Relaxed structures: Pm-3m CuAu3(110) on Fdd2 Ba3P4(010)

4 cells of CuAu3(110) on 2 of Ba3P4(010), with [001] along [101]; the film is strained by +4.0% and −2.6% in the plane and −0.1% along its normal. The learned potential PET-MAD placed the film on the substrate, for up to three pairs of terminations. DFT then relaxed up to 6 Å on each side of the interface, with the rest of the substrate held and the rest of the film rigid, and the same atoms of each slab alone.

The interface (60 Au, 30 Ba, 20 Cu and 40 P atoms), relaxed in r2SCAN+rVV10:
150
Lattice="3.0919 7.4118 0 -9.2758 7.4118 0 0 0 50.4" pbc="T T F"
Ba -4.43 3.88 7.458
P -1.358 5.068 7.526
Ba -7.522 11.292 7.458
P -4.45 12.479 7.526
P -6.206 8.542 8.801
P -0.022 8.542 8.801
P -6.222 6.246 8.857
P -0.038 6.246 8.857
Ba -3.05 7.273 9.088
Ba -6.142 14.685 9.088
P -7.563 9.699 10.2
P -1.379 9.699 10.2
Ba -1.422 3.569 10.401
Ba -4.514 10.981 10.401
Ba -6.131 7.348 11.954
Ba 0.053 7.348 11.954
P -2.956 5.961 12.059
P -6.048 13.373 12.059
P -1.584 4.859 13.408
P -4.676 12.271 13.408
P -1.584 2.552 13.521
Ba -4.635 3.706 13.464
P -4.676 9.964 13.521
Ba -7.727 11.118 13.464
Ba -9.222 7.49 14.942
Ba -3.039 7.49 14.942
P -6.054 8.847 14.857
P 0.13 8.847 14.857
Ba -1.493 3.784 16.541
Ba -4.585 11.195 16.541
P -4.508 5.141 16.626
P 1.676 5.141 16.626
P -3.13 6.258 17.962
Ba -6.181 7.412 18.019
Ba 0.003 7.412 18.019
P -6.222 13.67 17.962
P -0.038 1.154 18.075
P -3.13 8.565 18.075
P -1.416 2.271 19.412
P -4.508 9.683 19.412
Ba -7.677 11.04 19.496
Ba -1.493 11.04 19.496
Ba -3.039 7.334 21.095
Ba -6.13 14.746 21.095
P -6.054 5.977 21.18
P 0.13 5.977 21.18
P -4.676 4.859 22.517
P 1.508 4.859 22.517
Ba -1.543 3.706 22.573
P -7.768 9.964 22.629
P -1.584 9.964 22.629
Ba -4.635 11.118 22.573
P 0.11 1.445 23.955
P -2.975 8.862 23.963
Ba 0.118 7.535 24.055
Ba -6.245 7.439 24.155
Ba -4.56 3.897 25.577
Ba -7.651 11.135 25.679
P -1.406 5.194 25.794
P -4.506 12.498 26.067
P 0.032 6.282 26.994
Ba -3.081 7.629 27.045
P 0.067 8.777 27.092
P -6.135 6.264 27.257
P -6.212 8.546 27.278
Ba -6.238 14.562 27.866
P -1.389 10.013 28.348
P -7.629 9.68 28.569
Ba -1.345 3.727 28.755
Au -4.485 5.169 29.02
Ba -4.437 10.927 29.024
Au -0.438 7.346 29.175
Cu -7.3 11.025 30.341
Cu -2.819 6.559 30.483
Au -5.507 7.296 30.49
Cu -1.292 10.001 30.539
Cu -7.968 8.565 30.555
Au 0.692 5.653 30.957
Au 1.885 8.079 30.989
Au -5.108 13.469 31.352
Au -3.445 8.888 31.521
Au -5.675 4.809 31.64
Au -2.77 4.251 31.71
Au -0.214 3.162 31.795
Au -0.857 7.759 31.829
Au -6.017 9.542 31.957
Au -7.006 11.977 32.901
Cu -6.132 7.18 33.144
Cu -2.118 1.871 33.201
Cu -0.7 5.431 33.216
Au -3.362 6.515 33.16
Au -8.66 8.269 33.164
Au -1.641 10.14 33.194
Cu -4.375 11.161 33.182
Au 1.482 6.845 34.385
Au -5.435 5.056 34.538
Au -3.9 8.794 34.516
Au -5.108 13.373 34.538
Au 0.05 3.206 34.581
Au -2.711 4.157 34.572
Au -1.177 7.817 34.576
Au -6.59 9.734 34.607
Au -2.126 1.811 35.949
Au -0.58 5.517 35.949
Cu -3.285 6.443 35.949
Au -5.991 7.37 35.949
Cu -8.696 8.296 35.949
Cu -1.739 10.149 35.949
Au -4.445 11.075 35.949
Cu -7.15 12.002 35.949
Au 0 3.2 37.361
Au -2.705 4.127 37.361
Au -5.411 5.053 37.361
Au 1.546 6.906 37.361
Au -1.159 7.833 37.361
Au -3.865 8.759 37.361
Au -6.57 9.686 37.361
Au -5.024 13.392 37.361
Cu -2.128 1.813 38.773
Cu -0.582 5.519 38.773
Au -3.288 6.441 38.78
Cu -5.992 7.372 38.773
Au -8.699 8.294 38.78
Au -1.742 10.147 38.78
Cu -4.446 11.078 38.773
Au -7.153 12 38.78
Au -0.018 3.209 40.151
Au -2.699 4.114 40.155
Au -5.429 5.062 40.151
Au 1.528 6.915 40.151
Au -1.153 7.82 40.155
Au -3.883 8.768 40.151
Au -6.564 9.673 40.155
Au -5.018 13.379 40.155
Cu -3.28 6.442 41.642
Cu -8.691 8.296 41.642
Cu -1.734 10.148 41.642
Cu -7.145 12.001 41.642
Au -2.126 1.808 41.656
Au -0.58 5.514 41.656
Au -5.991 7.367 41.656
Au -4.445 11.073 41.656
Au 0.054 3.131 42.939
Au -2.747 4.192 42.943
Au -5.357 4.984 42.939
Au 1.599 6.837 42.939
Au -1.201 7.898 42.943
Au -3.811 8.69 42.939
Au -6.612 9.751 42.943
Au -5.066 13.457 42.943

The strained slab of Pm-3m CuAu3(110) alone (60 Au and 20 Cu atoms), relaxed in r2SCAN+rVV10:
80
Lattice="3.0919 7.4118 0 -9.2758 7.4118 0 0 0 25.6" pbc="T T F"
Au -2.135 1.875 6.571
Au -0.565 5.574 6.574
Au -5.992 7.431 6.579
Au -4.432 11.135 6.57
Cu -3.283 6.505 6.685
Cu -8.681 8.354 6.685
Cu -1.728 10.209 6.684
Cu -7.16 12.069 6.685
Au 0.02 3.233 7.727
Au -2.717 4.214 7.73
Au -5.384 5.093 7.728
Au 1.573 6.955 7.731
Au -1.18 7.91 7.728
Au -3.841 8.799 7.729
Au -6.584 9.776 7.724
Au -5.045 13.468 7.726
Cu -2.115 1.877 9.255
Cu -0.569 5.582 9.256
Au -3.28 6.506 9.281
Cu -5.985 7.433 9.258
Au -8.687 8.357 9.28
Au -1.733 10.21 9.279
Cu -4.441 11.137 9.254
Au -7.144 12.066 9.28
Au 0 3.272 10.627
Au -2.691 4.18 10.629
Au -5.412 5.124 10.628
Au 1.545 6.978 10.629
Au -1.144 7.888 10.628
Au -3.866 8.832 10.628
Au -6.556 9.74 10.627
Au -5.008 13.445 10.628
Au -2.12 1.874 12.044
Au -0.574 5.58 12.044
Cu -3.279 6.506 12.044
Au -5.984 7.433 12.044
Cu -8.69 8.359 12.044
Cu -1.733 10.212 12.044
Au -4.439 11.139 12.044
Cu -7.144 12.065 12.044
Au 0.006 3.263 13.456
Au -2.699 4.19 13.456
Au -5.405 5.116 13.456
Au 1.552 6.969 13.456
Au -1.153 7.896 13.456
Au -3.859 8.822 13.456
Au -6.564 9.749 13.456
Au -5.018 13.455 13.456
Cu -2.121 1.876 14.868
Cu -0.575 5.582 14.868
Au -3.282 6.504 14.874
Cu -5.986 7.435 14.868
Au -8.693 8.357 14.874
Au -1.736 10.21 14.874
Cu -4.44 11.141 14.868
Au -7.147 12.063 14.874
Au -0.012 3.272 16.246
Au -2.693 4.177 16.25
Au -5.423 5.125 16.246
Au 1.534 6.978 16.246
Au -1.147 7.883 16.25
Au -3.877 8.831 16.246
Au -6.558 9.736 16.25
Au -5.012 13.442 16.25
Cu -3.274 6.506 17.736
Cu -8.685 8.359 17.736
Cu -1.728 10.211 17.736
Cu -7.139 12.065 17.736
Au -2.12 1.871 17.751
Au -0.574 5.577 17.751
Au -5.985 7.43 17.751
Au -4.439 11.136 17.751
Au 0.06 3.194 19.034
Au -2.741 4.255 19.037
Au -5.351 5.047 19.034
Au 1.606 6.9 19.034
Au -1.195 7.961 19.037
Au -3.805 8.753 19.034
Au -6.606 9.814 19.037
Au -5.06 13.52 19.037

The interface (60 Au, 30 Ba, 20 Cu and 40 P atoms), relaxed in r2SCAN+rVV10:
150
Lattice="3.0919 7.4118 0 -9.2758 7.4118 0 0 0 50.4" pbc="T T F"
Ba -4.43 3.88 7.455
P -1.358 5.068 7.523
Ba -7.522 11.292 7.455
P -4.45 12.479 7.523
P -6.206 8.542 8.798
P -0.022 8.542 8.798
P -6.222 6.246 8.854
P -0.038 6.246 8.854
Ba -3.05 7.273 9.085
Ba -6.142 14.685 9.085
P -7.563 9.699 10.197
P -1.379 9.699 10.197
Ba -1.422 3.569 10.398
Ba -4.514 10.981 10.398
Ba -6.131 7.348 11.951
Ba 0.053 7.348 11.951
P -2.956 5.961 12.056
P -6.048 13.373 12.056
P -1.584 4.859 13.405
P -4.676 12.271 13.405
P -1.584 2.552 13.518
Ba -4.635 3.706 13.461
P -4.676 9.964 13.518
Ba -7.727 11.118 13.461
Ba -9.222 7.49 14.939
Ba -3.039 7.49 14.939
P -6.054 8.847 14.854
P 0.13 8.847 14.854
Ba -1.493 3.784 16.538
Ba -4.585 11.195 16.538
P -4.508 5.141 16.623
P 1.676 5.141 16.623
P -3.13 6.258 17.959
Ba -6.181 7.412 18.016
Ba 0.003 7.412 18.016
P -6.222 13.67 17.959
P -0.038 1.154 18.072
P -3.13 8.565 18.072
P -1.416 2.271 19.409
P -4.508 9.683 19.409
Ba -7.677 11.04 19.493
Ba -1.493 11.04 19.493
Ba -3.039 7.334 21.092
Ba -6.13 14.746 21.092
P -6.054 5.977 21.177
P 0.13 5.977 21.177
P -4.676 4.859 22.514
P 1.508 4.859 22.514
Ba -1.543 3.706 22.57
P -7.768 9.964 22.626
P -1.584 9.964 22.626
Ba -4.635 11.118 22.57
P 0.119 1.443 23.946
P -2.982 8.856 23.933
Ba -0.09 7.408 24.078
Ba -6.006 7.523 24.053
Ba -4.49 3.784 25.594
Ba -7.726 11.097 25.734
P -4.373 12.534 25.679
P -1.423 5.014 26.067
Ba 3.064 7.379 26.804
P -6.069 6.23 27.058
P 0.075 6.244 27.094
P 0.013 8.501 27.099
P -6.191 8.435 27.256
Ba -3.068 7.086 28.046
P -1.327 9.726 28.307
Ba -4.517 11.129 28.46
P -7.731 9.063 28.747
Ba -1.297 3.296 28.908
Au 1.141 5.489 29.155
Au -5.844 5.99 30.23
Au -8.417 7.078 30.195
Au -1.294 8.972 30.53
Au -7.184 10.617 30.463
Au 1.336 7.857 30.553
Au -3.454 4.898 30.713
Au -4.028 9.212 30.749
Au -0.916 6.214 31.285
Cu 1.924 5.527 31.714
Au -4.842 11.997 31.663
Au -6.347 8.251 31.838
Cu -2.336 11.035 31.862
Cu 0.242 1.722 31.953
Cu -3.388 7.13 31.991
Au -2.278 2.713 32.058
Au -0.065 4.176 33.014
Au -5.653 5.918 33.172
Au -8.391 6.856 33.223
Au -1.466 8.583 33.223
Au -6.791 10.584 33.243
Au 1.2 7.693 33.3
Au -2.679 5.043 33.38
Au -4.163 9.767 33.374
Cu -6.267 8.237 34.636
Au -1.897 11.041 34.599
Au 0.329 1.805 34.656
Au 1.911 5.458 34.679
Cu -0.741 6.397 34.702
Au -3.597 7.334 34.673
Cu -4.633 12.029 34.696
Cu -2.343 2.678 34.751
Au -0.233 4.091 36.071
Au -2.939 5.017 36.071
Au -5.644 5.944 36.071
Au -8.35 6.87 36.071
Au 1.313 7.797 36.071
Au -1.393 8.723 36.071
Au -4.098 9.65 36.071
Au -6.804 10.576 36.071
Cu 0.346 1.775 37.483
Au -2.359 2.701 37.483
Cu 1.892 5.481 37.483
Au -0.813 6.407 37.483
Cu -3.519 7.334 37.483
Au -6.224 8.26 37.483
Cu -1.973 11.04 37.483
Au -4.678 11.966 37.483
Au -0.241 4.098 38.899
Au -2.93 5.009 38.898
Au -5.652 5.951 38.899
Au -8.341 6.862 38.898
Au 1.305 7.804 38.899
Au -1.384 8.715 38.898
Au -4.106 9.657 38.899
Au -6.795 10.568 38.898
Au 0.346 1.774 40.231
Au 1.892 5.479 40.231
Au -3.518 7.332 40.231
Au -1.973 11.038 40.231
Cu -2.362 2.701 40.26
Cu -0.816 6.407 40.26
Cu -6.227 8.26 40.26
Cu -4.681 11.966 40.26
Au -0.211 4.068 41.808
Au -2.957 5.038 41.808
Au -5.622 5.921 41.808
Au -8.368 6.891 41.808
Au 1.335 7.774 41.808
Au -1.411 8.744 41.808
Au -4.076 9.627 41.808
Au -6.822 10.597 41.808
Cu 0.352 1.775 42.836
Cu 1.897 5.481 42.836
Cu -3.513 7.334 42.836
Cu -1.967 11.04 42.836
Au -2.357 2.701 42.963
Au -0.811 6.407 42.963
Au -6.221 8.26 42.963
Au -4.676 11.966 42.963

The strained slab of Pm-3m CuAu3(110) alone (60 Au and 20 Cu atoms), relaxed in r2SCAN+rVV10:
80
Lattice="3.0919 7.4118 0 -9.2758 7.4118 0 0 0 25.6" pbc="T T F"
Au -0.127 4.038 6.558
Au -2.941 5.074 6.557
Au -5.538 5.891 6.558
Au -8.352 6.927 6.557
Au 1.419 7.744 6.558
Au -1.395 8.78 6.557
Au -3.992 9.597 6.558
Au -6.806 10.633 6.557
Au -2.309 2.703 7.844
Au -0.763 6.409 7.844
Au -6.174 8.262 7.844
Au -4.628 11.968 7.844
Cu 0.396 1.777 7.855
Cu 1.942 5.482 7.855
Cu -3.469 7.335 7.855
Cu -1.923 11.041 7.855
Au -0.194 4.107 9.337
Au -2.88 5.005 9.336
Au -5.605 5.96 9.337
Au -8.291 6.858 9.336
Au 1.352 7.813 9.337
Au -1.334 8.711 9.336
Au -4.059 9.666 9.337
Au -6.745 10.564 9.336
Au 0.395 1.777 10.712
Cu -2.31 2.704 10.725
Au 1.942 5.483 10.712
Cu -0.764 6.41 10.725
Au -3.469 7.336 10.712
Cu -6.175 8.263 10.725
Au -1.923 11.042 10.712
Cu -4.629 11.969 10.725
Au -0.184 4.094 12.144
Au -2.889 5.02 12.144
Au -5.595 5.947 12.144
Au -8.3 6.873 12.144
Au 1.362 7.8 12.144
Au -1.343 8.726 12.144
Au -4.049 9.653 12.144
Au -6.754 10.579 12.144
Cu 0.396 1.778 13.556
Au -2.31 2.704 13.556
Cu 1.942 5.484 13.556
Au -0.764 6.41 13.556
Cu -3.469 7.337 13.556
Au -6.175 8.263 13.556
Cu -1.923 11.043 13.556
Au -4.629 11.969 13.556
Au -0.192 4.101 14.972
Au -2.881 5.012 14.971
Au -5.602 5.954 14.972
Au -8.291 6.865 14.971
Au 1.354 7.807 14.972
Au -1.335 8.718 14.971
Au -4.056 9.66 14.972
Au -6.746 10.571 14.971
Au 0.396 1.777 16.304
Cu -2.313 2.704 16.333
Au 1.942 5.482 16.304
Cu -0.767 6.41 16.333
Au -3.469 7.335 16.304
Cu -6.178 8.263 16.333
Au -1.923 11.041 16.304
Cu -4.632 11.969 16.333
Au -0.161 4.071 17.881
Au -2.908 5.041 17.881
Au -5.572 5.924 17.881
Au -8.318 6.894 17.881
Au 1.385 7.777 17.881
Au -1.362 8.747 17.881
Au -4.026 9.63 17.881
Au -6.772 10.6 17.881
Cu 0.401 1.778 18.909
Cu 1.947 5.484 18.909
Cu -3.464 7.337 18.909
Cu -1.918 11.043 18.909
Au -2.307 2.704 19.035
Au -0.761 6.41 19.035
Au -6.172 8.263 19.035
Au -4.626 11.969 19.035

The interface (60 Au, 30 Ba, 20 Cu and 40 P atoms), relaxed in r2SCAN+rVV10:
150
Lattice="3.0919 7.4118 0 -9.2758 7.4118 0 0 0 50.4" pbc="T T F"
Ba -4.43 3.88 7.108
Ba -7.522 11.292 7.108
P -1.358 5.068 7.176
P -4.45 12.479 7.176
P -6.222 6.246 8.507
P -0.038 6.246 8.507
P -6.206 8.542 8.451
P -0.022 8.542 8.451
Ba -3.05 7.273 8.738
Ba -6.142 14.685 8.738
P -7.563 9.699 9.85
P -1.379 9.699 9.85
Ba -1.422 3.569 10.051
Ba -4.514 10.981 10.051
Ba -6.131 7.348 11.604
Ba 0.053 7.348 11.604
P -2.956 5.961 11.709
P -6.048 13.373 11.709
Ba -4.635 3.706 13.115
P -1.584 4.859 13.058
Ba -7.727 11.118 13.115
P -4.676 12.271 13.058
P -1.584 2.552 13.171
P -4.676 9.964 13.171
P -6.054 8.847 14.507
P 0.13 8.847 14.507
Ba -9.222 7.49 14.592
Ba -3.039 7.49 14.592
Ba -1.493 3.784 16.191
Ba -4.585 11.195 16.191
P -4.508 5.141 16.276
P 1.676 5.141 16.276
P -3.13 6.258 17.612
P -6.222 13.67 17.612
P -0.038 1.154 17.725
Ba -6.181 7.412 17.669
Ba 0.003 7.412 17.669
P -3.13 8.565 17.725
P -1.416 2.271 19.062
P -4.508 9.683 19.062
Ba -7.677 11.04 19.146
Ba -1.493 11.04 19.146
Ba -3.039 7.334 20.746
Ba -6.13 14.746 20.746
P -6.054 5.977 20.83
P 0.13 5.977 20.83
Ba -1.543 3.706 22.223
P -4.676 4.859 22.167
P 1.508 4.859 22.167
Ba -4.635 11.118 22.223
P -7.768 9.964 22.279
P -1.584 9.964 22.279
P 0.119 1.44 23.604
P -2.982 8.839 23.604
Ba -6.101 7.482 23.709
Ba -0.026 7.453 23.698
Ba -4.509 3.829 25.216
P -1.426 5.109 25.445
Ba -7.725 11.113 25.401
P -4.46 12.451 25.378
Ba 2.992 7.332 26.479
P -6.161 6.185 26.717
P 0.038 8.54 26.741
P -0.048 6.261 26.766
P -6.31 8.389 26.899
Ba -3.099 7.36 27.003
P -1.29 9.823 27.918
Ba -4.351 11.07 28.331
Ba -1.356 3.703 28.437
P -7.777 9.031 28.483
Au -7.365 11.179 29.407
Au -4.031 5.254 29.594
Au -8.997 7.266 29.798
Au -2.033 9.016 29.952
Au 0.945 5.96 30.595
Au -4.5 7.737 30.709
Cu -7.013 8.773 30.672
Cu -2.037 6.598 30.825
Cu -3.364 3.184 31.093
Cu -5.79 12.431 31.082
Au -0.89 2.052 31.189
Au -2.999 11.428 31.192
Au -6.793 6.496 31.939
Au -0.053 8.066 31.978
Au -1.204 4.566 32.099
Au -5.234 10.03 32.079
Au 1.357 3.523 32.23
Au -4.004 5.447 32.419
Au 2.72 7.155 32.545
Au -2.655 9.031 32.568
Au -7.196 8.62 33.62
Au -3.213 3.005 33.691
Cu 0.804 5.745 33.694
Cu -4.651 7.667 33.692
Au -5.478 12.283 33.726
Cu -0.522 2.153 33.835
Au -1.748 6.723 33.766
Cu -2.863 11.392 33.866
Au 0.499 8.105 35.02
Au -1.108 4.411 35.102
Au -6.496 6.317 35.065
Au -4.962 9.95 35.068
Au -7.65 10.922 35.114
Au -3.813 5.334 35.174
Au -2.196 9.05 35.233
Au -6.081 14.594 35.212
Au -0.551 2.113 36.536
Cu -3.257 3.04 36.536
Au 0.995 5.819 36.536
Cu -1.711 6.746 36.536
Au -4.416 7.672 36.536
Cu -7.122 8.599 36.536
Au -2.87 11.378 36.536
Cu -5.575 12.305 36.536
Au -1.131 4.43 37.948
Au -3.836 5.356 37.948
Au -6.542 6.283 37.948
Au 0.415 8.136 37.948
Au -2.29 9.062 37.948
Au -4.996 9.989 37.948
Au -7.701 10.915 37.948
Au -6.155 14.621 37.948
Cu -0.601 2.156 39.358
Au -3.216 3.019 39.359
Cu 0.945 5.862 39.358
Au -1.67 6.725 39.359
Cu -4.466 7.715 39.358
Au -7.08 8.578 39.359
Cu -2.92 11.421 39.358
Au -5.535 12.284 39.359
Au 1.462 3.545 40.648
Au -3.949 5.398 40.648
Au 3.007 7.251 40.648
Au -2.403 9.104 40.648
Au -1.215 4.455 40.975
Au -6.626 6.308 40.975
Au 0.331 8.161 40.975
Au -5.08 10.014 40.975
Cu -3.237 3.049 42.082
Cu -1.692 6.755 42.082
Cu -7.102 8.608 42.082
Cu -5.556 12.314 42.082
Au -0.528 2.13 42.206
Au 1.018 5.836 42.206
Au -4.393 7.689 42.206
Au -2.847 11.395 42.206
Au -3.493 5.286 43.31
Au -8.904 7.139 43.31
Au -1.947 8.992 43.31
Au -7.358 10.845 43.31

The strained slab of Pm-3m CuAu3(110) alone (60 Au and 20 Cu atoms), relaxed in r2SCAN+rVV10:
80
Lattice="3.0919 7.4118 0 -9.2758 7.4118 0 0 0 26.88" pbc="T T F"
Au -3.587 5.288 6.718
Au -2.041 8.994 6.718
Au -7.452 10.847 6.718
Au -5.906 14.553 6.718
Au -0.638 2.117 7.76
Au 0.908 5.823 7.76
Au -4.503 7.676 7.76
Au -2.957 11.382 7.76
Cu -3.297 3.031 7.89
Cu -1.751 6.737 7.89
Cu -7.162 8.59 7.89
Cu -5.616 12.296 7.89
Au -1.313 4.437 8.994
Au -6.723 6.29 8.994
Au 0.233 8.143 8.994
Au -5.178 9.996 8.994
Au 1.361 3.53 9.367
Au -4.05 5.383 9.367
Au 2.907 7.236 9.367
Au -2.504 9.089 9.367
Cu -0.674 2.137 10.612
Au -3.281 3.008 10.61
Cu 0.872 5.843 10.612
Au -1.735 6.714 10.61
Cu -4.539 7.696 10.612
Au -7.146 8.567 10.61
Cu -2.993 11.402 10.612
Au -5.6 12.273 10.61
Au -1.153 4.409 11.976
Au -6.564 6.262 11.976
Au 0.393 8.115 11.976
Au -5.018 9.968 11.976
Au -3.862 5.328 12.076
Au -2.316 9.034 12.076
Au -7.727 10.887 12.076
Au -6.181 14.593 12.076
Au -0.639 2.099 13.425
Cu -3.345 3.026 13.425
Au 0.907 5.805 13.425
Cu -1.798 6.732 13.425
Au -4.504 7.658 13.425
Cu -7.209 8.585 13.425
Au -2.958 11.364 13.425
Cu -5.663 12.291 13.425
Au -1.219 4.416 14.837
Au -3.924 5.342 14.837
Au -6.63 6.269 14.837
Au 0.327 8.122 14.837
Au -2.378 9.048 14.837
Au -5.084 9.975 14.837
Au -7.789 10.901 14.837
Au -6.243 14.607 14.837
Cu -0.689 2.143 16.247
Au -3.303 3.005 16.248
Cu 0.857 5.848 16.247
Au -1.758 6.711 16.248
Cu -4.554 7.701 16.247
Au -7.168 8.564 16.248
Cu -3.008 11.407 16.247
Au -5.622 12.27 16.248
Au 1.374 3.531 17.537
Au -4.037 5.384 17.537
Au 2.92 7.237 17.537
Au -2.491 9.09 17.537
Au -1.303 4.441 17.864
Au -6.714 6.294 17.864
Au 0.243 8.147 17.864
Au -5.168 10 17.864
Cu -3.325 3.035 18.971
Cu -1.779 6.741 18.971
Cu -7.19 8.594 18.971
Cu -5.644 12.3 18.971
Au -0.616 2.116 19.095
Au 0.93 5.822 19.095
Au -4.481 7.675 19.095
Au -2.935 11.381 19.095
Au -3.581 5.272 20.199
Au -2.035 8.978 20.199
Au -7.446 10.831 20.199
Au -5.9 14.537 20.199
